Relaxed structures from a DFT study of these cases:
- a C dangling bond (backed by three Si) with added H near the interface of SiO2 on the polar faces of 4H-SiC (model 3)
- a C dangling bond (backed by three Si) near the interface of SiO2 on the polar faces of 4H-SiC (model 3)

They can include metastable forms and reference structures, such as a clean host or a free molecule. Learned potentials proposed many of the starting structures, and made any amorphous part.

A periodic cell (C91H7O62Si119, charge -1), relaxed in HSE06:
279
Lattice="11.0972 0 0 -0.4268 11.089 0 -0.2774 0.1456 26.3739" pbc="T T T"
C 4.107 4.495 0.618
C 3.265 7.486 0.6
C 8.023 0.788 0.69
C 5.022 1.526 0.716
C 10.118 3.016 0.743
C 7.126 3.768 0.685
C 5.5 9.644 0.694
C 0.028 0.056 0.764
C 1.948 2.183 0.763
C 1.141 5.222 0.754
C 9.278 5.971 0.786
C 6.302 6.711 0.775
C 0.322 8.172 0.801
C 8.502 8.979 0.828
C 2.403 10.41 0.845
Si 3.704 2.752 1.246
Si 9.763 1.275 1.286
Si 6.734 2.038 1.318
Si 0.711 3.505 1.342
Si 8.858 4.311 1.289
Si 5.846 4.985 1.307
Si 2.844 5.74 1.272
Si -0.183 6.439 1.325
Si 8.065 7.16 1.319
Si 5.009 7.935 1.312
Si 4.179 10.884 1.29
Si 2.01 8.654 1.38
Si 10.218 9.44 1.412
Si 7.173 10.176 1.38
Si 1.616 0.545 1.633
C 9.721 1.274 3.212
C 6.72 2.022 3.209
C 3.715 2.762 3.175
C 0.739 3.499 3.238
C 8.844 4.226 3.224
C 5.852 4.981 3.201
C 2.878 5.732 3.186
C 7.999 7.227 3.241
C 5 7.943 3.209
C 4.161 10.888 3.207
C -0.097 6.462 3.254
C 2.033 8.667 3.269
C 10.169 9.425 3.292
C 7.157 10.164 3.252
C 1.607 0.543 3.424
Si 6.295 0.3 3.848
Si 8.434 2.516 3.836
Si 5.432 3.259 3.818
Si 2.449 4.004 3.826
Si 10.55 4.744 3.848
Si 7.58 5.479 3.825
Si 4.578 6.215 3.83
Si 6.719 8.429 3.849
Si 3.338 1.049 3.887
Si 0.302 1.797 3.906
Si 1.595 6.941 3.866
Si 9.716 7.686 3.868
Si 3.734 9.167 3.861
Si 0.758 9.882 3.945
Si 8.873 10.65 3.873
C 6.295 0.294 5.745
C 8.431 2.507 5.742
C 5.438 3.256 5.723
C 2.458 4.001 5.735
C 7.573 5.475 5.734
C 4.583 6.217 5.731
C 6.713 8.43 5.75
C 3.325 1.046 5.776
C 0.315 1.788 5.79
C 10.568 4.739 5.755
C 1.61 6.952 5.768
C 9.715 7.695 5.771
C 3.734 9.174 5.76
C 0.756 9.9 5.822
C 8.864 10.646 5.769
Si 6.72 2.022 6.346
Si 8.859 4.243 6.346
Si 5.864 4.985 6.341
Si 1.605 0.553 6.399
Si 9.707 1.283 6.379
Si 3.737 2.775 6.364
Si 0.752 3.516 6.378
Si 2.884 5.722 6.37
Si -0.1 6.464 6.378
Si 8.003 7.2 6.358
Si 5.009 7.936 6.367
Si 2.037 8.667 6.406
Si 10.138 9.411 6.406
Si 7.151 10.147 6.367
Si 4.167 10.893 6.379
C 6.717 2.018 8.233
C 3.731 2.772 8.249
C 8.87 4.247 8.236
C 5.86 4.985 8.234
C 8.011 7.202 8.249
C 1.603 0.554 8.298
C 9.714 1.279 8.259
C 0.76 3.513 8.273
C 2.881 5.723 8.265
C -0.092 6.475 8.277
C 5.006 7.932 8.26
C 2.033 8.675 8.3
C 10.143 9.419 8.302
C 7.154 10.14 8.258
C 4.16 10.891 8.265
Si 7.154 3.753 8.826
Si 10.987 0.057 8.924
Si 8.006 0.781 8.855
Si 5.001 1.536 8.865
Si 2.038 2.283 8.912
Si 10.144 3.003 8.866
Si 4.15 4.489 8.88
Si 1.178 5.239 8.905
Si 9.298 5.979 8.871
Si 6.306 6.712 8.859
Si 3.304 7.437 8.917
Si 0.327 8.195 8.939
Si 8.441 8.914 8.913
Si 5.442 9.656 8.878
Si 2.455 10.401 8.911
C 8.001 0.769 10.729
C 10.147 2.992 10.748
C 7.16 3.755 10.692
C 6.316 6.715 10.739
C 10.981 0.066 10.838
C 4.991 1.535 10.75
C 2.043 2.29 10.823
C 4.142 4.489 10.776
C 1.174 5.243 10.808
C 9.317 5.984 10.759
C 3.296 7.433 10.829
C 8.454 8.904 10.829
C 5.44 9.65 10.765
C 2.453 10.407 10.808
C 0.335 8.211 10.862
Si 6.72 2.022 11.269
Si 8.879 4.247 11.297
Si 5.872 4.986 11.292
Si 1.604 0.561 11.43
Si 9.664 1.294 11.417
Si 0.737 3.517 11.401
Si 8.022 7.158 11.425
Si 5.022 7.918 11.38
Si 7.153 10.138 11.376
Si 4.17 10.892 11.382
Si 3.759 2.78 11.459
Si 2.87 5.703 11.467
Si -0.088 6.48 11.455
Si 2.048 8.698 11.485
Si 10.148 9.439 11.506
C 6.715 2 13.078
C 8.909 4.259 13.12
C 5.856 4.991 13.107
C 1.606 0.596 13.314
C 9.609 1.307 13.344
C 0.708 3.525 13.283
C 5.029 7.884 13.255
C 7.141 10.113 13.252
C 4.192 10.888 13.268
C 3.796 2.787 13.44
C 2.865 5.681 13.429
C -0.061 6.494 13.377
C 8.028 7.109 13.352
C 2.083 8.729 13.422
C 10.155 9.466 13.469
Si 6.327 0.338 13.76
Si 0.238 1.802 13.829
Si 8.281 2.661 13.841
Si 6.742 8.354 13.827
Si 3.361 1.029 13.907
Si 5.65 3.306 13.87
Si 10.513 4.767 13.878
Si 7.536 5.267 13.862
Si 4.634 6.141 13.852
Si 2.389 3.918 14.027
Si 1.652 7.003 14.028
Si 9.714 7.688 14.001
Si 3.859 9.165 13.951
Si 8.778 10.666 13.985
Si 0.808 10 14.058
C 7.163 3.734 15.085
O 6.457 0.562 15.376
O 0.09 1.874 15.441
O 3.422 0.849 15.53
O 10.21 4.838 15.51
O 4.862 5.935 15.463
H 9.694 7.659 15.484
O 6.713 8.252 15.452
O 4.237 9.144 15.582
O 8.461 10.68 15.62
O 2.05 3.638 15.66
O 1.777 7.206 15.666
O 1.016 10.253 15.704
H 7.165 3.728 16.169
Si 7.115 11.102 16.439
Si 1.013 2.654 16.503
Si 5.558 8.742 16.473
Si 2.399 0.176 16.583
Si 10.52 4.892 17.094
Si 4.72 6.043 17.058
Si 1.873 6.764 17.219
O 1.703 1.455 17.32
O 6.306 9.947 17.258
O 7.918 1.189 17.459
O 0.008 3.437 17.497
O 0.602 5.875 17.485
O 3.186 5.88 17.473
O 5.223 7.529 17.485
O 5.515 4.859 17.79
O 2.723 10.544 17.804
O 9.341 5.502 18.023
O 1.839 7.851 18.413
Si 7.616 1.656 18.954
O 7.054 3.17 18.984
Si 5.75 4.1 19.197
Si 9.637 6.28 19.446
O 10.53 7.651 19.421
Si 2.597 10.537 19.419
O 4.494 3.173 19.623
O 6.536 0.681 19.677
Si 0.93 8.22 19.719
O 9.007 1.581 19.775
O 1.175 9.832 19.826
O 3.847 9.62 19.909
O 3.08 0.946 20.049
O 8.185 6.707 19.982
O 6.022 5.215 20.325
O 10.414 5.186 20.364
O 5.884 7.859 20.511
Si 3.862 2.185 20.755
Si 6.8 6.555 20.791
Si 4.789 8.931 21.033
O 1.378 7.632 21.166
Si 6.29 0.6 21.29
Si 9.067 1.675 21.385
O 5.034 1.535 21.661
O 2.946 3.064 21.741
O 5.599 10.158 21.731
O 9.442 3.172 21.796
Si 10.367 4.487 21.823
O 10.12 0.641 22.019
O 7.608 1.245 21.964
O 3.82 8.138 22.038
O 2.795 5.708 22.096
Si 2.479 7.285 22.308
O 0.715 4.128 22.411
O 7.156 6.379 22.353
Si 2.31 4.257 22.624
O 9.662 5.53 22.8
O 8.738 9.645 23.289
Si 8.278 5.987 23.456
Si 9.491 11.063 23.475
O 2.028 7.614 23.859
O -0.135 11.047 24.136
O 2.708 4.183 24.201
O 8.688 7.285 24.282
O 9.012 0.849 24.472
O 7.734 4.881 24.451
O 6.461 8.61 24.545
Si 8.07 8.728 24.451
O 5.263 4.123 24.627
O 7.105 2.417 24.688
O 3.974 9.099 24.701
O 5.963 11.089 24.686
O 4.055 6.395 24.767
Si 3.906 4.815 25.127
Si 3.168 7.73 25.07
Si 7.581 0.991 25.215
Si 6.748 3.878 25.212
Si 5.396 9.661 25.218
Si 0.815 0.4 25.59
O 1.363 1.967 25.734
O 8.533 9.438 25.815
O 1.737 10.557 25.81
H 4.752 1.657 25.992
H 9.882 3.186 26.02
H 0.807 5.351 26.031
H 6.044 6.853 26.055
H 0.036 8.337 26.079

A periodic cell (C91H7O62Si119, charge +1), relaxed in HSE06:
279
Lattice="11.0972 0 0 -0.4268 11.089 0 -0.2774 0.1456 26.3739" pbc="T T T"
C 4.113 4.489 0.598
C 3.261 7.481 0.581
C 0.032 0.051 0.745
C 8.023 0.784 0.669
C 5.015 1.52 0.695
C 1.946 2.179 0.739
C 10.125 3.002 0.716
C 7.111 3.75 0.681
C 1.147 5.211 0.727
C 5.499 9.641 0.677
C 6.289 6.702 0.751
C 0.322 8.178 0.777
C 8.505 8.992 0.808
C 2.401 10.411 0.826
C 9.269 5.956 1.09
Si 3.703 2.746 1.234
Si 9.762 1.249 1.273
Si 6.718 2.009 1.31
Si 0.72 3.489 1.337
Si 8.812 4.166 1.311
Si 5.829 4.974 1.306
Si 2.866 5.737 1.259
Si 7.962 7.253 1.346
Si 4.989 7.944 1.299
Si 4.176 10.88 1.281
Si -0.054 6.469 1.363
Si 2.027 8.661 1.369
Si 10.222 9.451 1.409
Si 7.156 10.189 1.371
Si 1.617 0.542 1.619
C 9.722 1.274 3.192
C 6.716 2.018 3.194
C 3.712 2.759 3.158
C 0.738 3.497 3.222
C 8.85 4.25 3.218
C 5.848 4.979 3.189
C 2.876 5.728 3.167
C 8.01 7.213 3.24
C 4.997 7.94 3.192
C 7.156 10.164 3.238
C 4.159 10.887 3.193
C -0.113 6.457 3.255
C 2.031 8.667 3.252
C 10.169 9.425 3.278
C 1.606 0.543 3.406
Si 8.426 2.489 3.832
Si 5.424 3.252 3.819
Si 2.453 3.998 3.826
Si 7.555 5.473 3.842
Si 4.573 6.215 3.831
Si 6.288 0.296 3.85
Si 3.336 1.047 3.885
Si 0.305 1.79 3.906
Si 10.566 4.729 3.865
Si 1.621 6.949 3.869
Si 9.72 7.706 3.885
Si 6.698 8.445 3.85
Si 3.734 9.171 3.861
Si 0.761 9.888 3.946
Si 8.87 10.651 3.874
C 6.294 0.293 5.735
C 8.431 2.515 5.723
C 5.434 3.256 5.711
C 2.455 3.999 5.723
C 10.567 4.74 5.747
C 7.57 5.475 5.727
C 4.578 6.215 5.72
C 6.715 8.426 5.735
C 3.733 9.172 5.749
C 3.324 1.044 5.765
C 0.315 1.788 5.778
C 1.603 6.95 5.753
C 9.713 7.695 5.764
C 0.755 9.901 5.812
C 8.863 10.648 5.757
Si 6.714 2.022 6.347
Si 5.856 4.982 6.348
Si 1.606 0.553 6.405
Si 9.71 1.284 6.381
Si 3.735 2.772 6.367
Si 0.754 3.512 6.385
Si 8.857 4.244 6.356
Si 2.881 5.718 6.374
Si -0.1 6.465 6.39
Si 8.001 7.2 6.369
Si 5.004 7.934 6.371
Si 2.035 8.671 6.41
Si 10.139 9.418 6.414
Si 7.151 10.15 6.37
Si 4.165 10.893 6.383
C 9.712 1.281 8.249
C 6.717 2.019 8.221
C 3.729 2.773 8.242
C 8.868 4.249 8.228
C 5.858 4.986 8.226
C 8.01 7.203 8.243
C 7.153 10.139 8.249
C 1.601 0.555 8.291
C 0.758 3.515 8.266
C 2.878 5.725 8.257
C -0.094 6.476 8.271
C 5.005 7.933 8.251
C 2.031 8.674 8.291
C 10.141 9.419 8.296
C 4.158 10.891 8.257
Si 7.151 3.754 8.83
Si 10.985 0.059 8.929
Si 8.004 0.782 8.857
Si 4.998 1.537 8.867
Si 2.037 2.283 8.918
Si 10.143 3.004 8.871
Si 4.147 4.489 8.885
Si 1.177 5.24 8.912
Si 9.296 5.98 8.878
Si 6.303 6.712 8.864
Si 3.302 7.438 8.921
Si 0.326 8.197 8.946
Si 8.439 8.916 8.919
Si 5.44 9.657 8.882
Si 2.454 10.403 8.915
C 7.999 0.77 10.722
C 4.989 1.537 10.744
C 10.145 2.994 10.743
C 7.158 3.757 10.687
C 6.314 6.717 10.735
C 10.978 0.068 10.832
C 2.041 2.292 10.819
C 4.14 4.491 10.771
C 1.173 5.245 10.805
C 9.315 5.986 10.756
C 3.294 7.435 10.824
C 8.452 8.906 10.825
C 5.439 9.65 10.76
C 2.451 10.408 10.803
C 0.333 8.212 10.858
Si 6.718 2.023 11.271
Si 8.877 4.249 11.302
Si 5.87 4.988 11.297
Si 1.602 0.563 11.433
Si 9.662 1.295 11.422
Si 0.734 3.52 11.407
Si 8.019 7.16 11.431
Si 5.02 7.919 11.386
Si 7.15 10.14 11.38
Si 4.169 10.894 11.385
Si 3.757 2.782 11.464
Si 2.869 5.705 11.474
Si -0.09 6.481 11.461
Si 2.047 8.7 11.489
Si 10.146 9.441 11.511
C 6.713 2.003 13.076
C 8.906 4.262 13.12
C 5.853 4.994 13.108
C 7.138 10.115 13.25
C 1.603 0.598 13.312
C 9.607 1.31 13.341
C 0.705 3.528 13.283
C 5.026 7.885 13.255
C 4.19 10.891 13.264
C 3.793 2.789 13.437
C 2.864 5.683 13.43
C -0.064 6.496 13.376
C 8.024 7.112 13.352
C 2.081 8.731 13.419
C 10.153 9.469 13.466
Si 6.325 0.341 13.763
Si 0.236 1.805 13.832
Si 8.278 2.663 13.843
Si 6.739 8.358 13.832
Si 3.359 1.031 13.909
Si 5.648 3.308 13.872
Si 10.509 4.77 13.886
Si 7.533 5.269 13.866
Si 4.633 6.144 13.862
Si 2.386 3.92 14.032
Si 1.649 7.005 14.03
Si 9.711 7.691 14.004
Si 3.856 9.169 13.953
Si 8.776 10.669 13.987
Si 0.806 10.003 14.06
C 7.159 3.736 15.085
O 6.461 0.573 15.374
O 0.087 1.877 15.441
O 3.421 0.849 15.529
O 10.2 4.844 15.515
O 4.867 5.936 15.471
H 9.692 7.664 15.485
O 6.707 8.259 15.455
O 4.234 9.155 15.578
O 8.46 10.685 15.618
O 2.047 3.639 15.659
O 1.772 7.208 15.664
O 1.015 10.255 15.701
H 7.163 3.729 16.169
Si 7.117 11.112 16.441
Si 1.011 2.655 16.508
Si 5.554 8.756 16.476
Si 2.398 0.176 16.585
Si 10.514 4.893 17.102
Si 4.718 6.059 17.069
Si 1.868 6.764 17.218
O 1.702 1.454 17.321
O 6.303 9.96 17.259
O 7.924 1.2 17.459
O 0.006 3.439 17.5
O 0.593 5.882 17.488
O 3.181 5.882 17.471
O 5.209 7.55 17.49
O 5.523 4.901 17.831
O 2.722 10.54 17.804
O 9.34 5.494 18.048
O 1.835 7.855 18.411
Si 7.618 1.673 18.95
O 7.05 3.181 18.99
Si 5.752 4.115 19.22
O 10.525 7.651 19.431
Si 2.604 10.531 19.417
Si 9.637 6.28 19.462
O 4.492 3.188 19.637
O 6.55 0.688 19.681
Si 0.926 8.222 19.712
O 9.008 1.62 19.781
O 1.185 9.829 19.841
O 3.857 9.612 19.908
O 8.195 6.703 20.032
O 3.095 0.939 20.052
O 6.042 5.197 20.388
O 10.405 5.194 20.404
O 5.89 7.846 20.564
Si 3.869 2.182 20.752
Si 6.809 6.547 20.831
Si 4.79 8.934 21.04
O 1.371 7.619 21.162
Si 6.294 0.603 21.287
Si 9.064 1.685 21.385
O 5.044 1.544 21.668
O 2.943 3.049 21.748
O 5.598 10.163 21.742
Si 10.37 4.487 21.85
O 9.447 3.169 21.852
O 10.116 0.627 21.998
O 7.614 1.237 21.979
O 2.814 5.703 22.099
O 3.811 8.151 22.054
Si 2.479 7.279 22.286
O 0.72 4.136 22.442
O 7.182 6.388 22.414
Si 2.317 4.252 22.609
O 9.686 5.527 22.868
O 8.778 9.587 23.28
Si 9.501 11.033 23.436
Si 8.301 5.987 23.5
O 2.024 7.588 23.856
O -0.131 11.027 24.117
O 2.722 4.183 24.199
O 8.68 7.248 24.435
Si 8.074 8.72 24.445
O 9.017 0.793 24.46
O 6.466 8.617 24.539
O 5.29 4.134 24.613
O 7.795 4.914 24.576
O 7.153 2.424 24.672
O 3.966 9.103 24.695
O 5.945 11.102 24.677
O 4.087 6.402 24.772
Si 3.17 7.724 25.038
Si 3.92 4.818 25.097
Si 7.588 0.978 25.183
Si 6.759 3.866 25.197
Si 5.388 9.668 25.191
Si 0.817 0.396 25.558
O 1.354 1.967 25.718
O 8.525 9.45 25.811
O 1.738 10.557 25.796
H 4.746 1.646 25.971
H 9.877 3.162 25.993
H 0.826 5.351 26.004
H 6.027 6.859 26.031
H 0.052 8.335 26.054
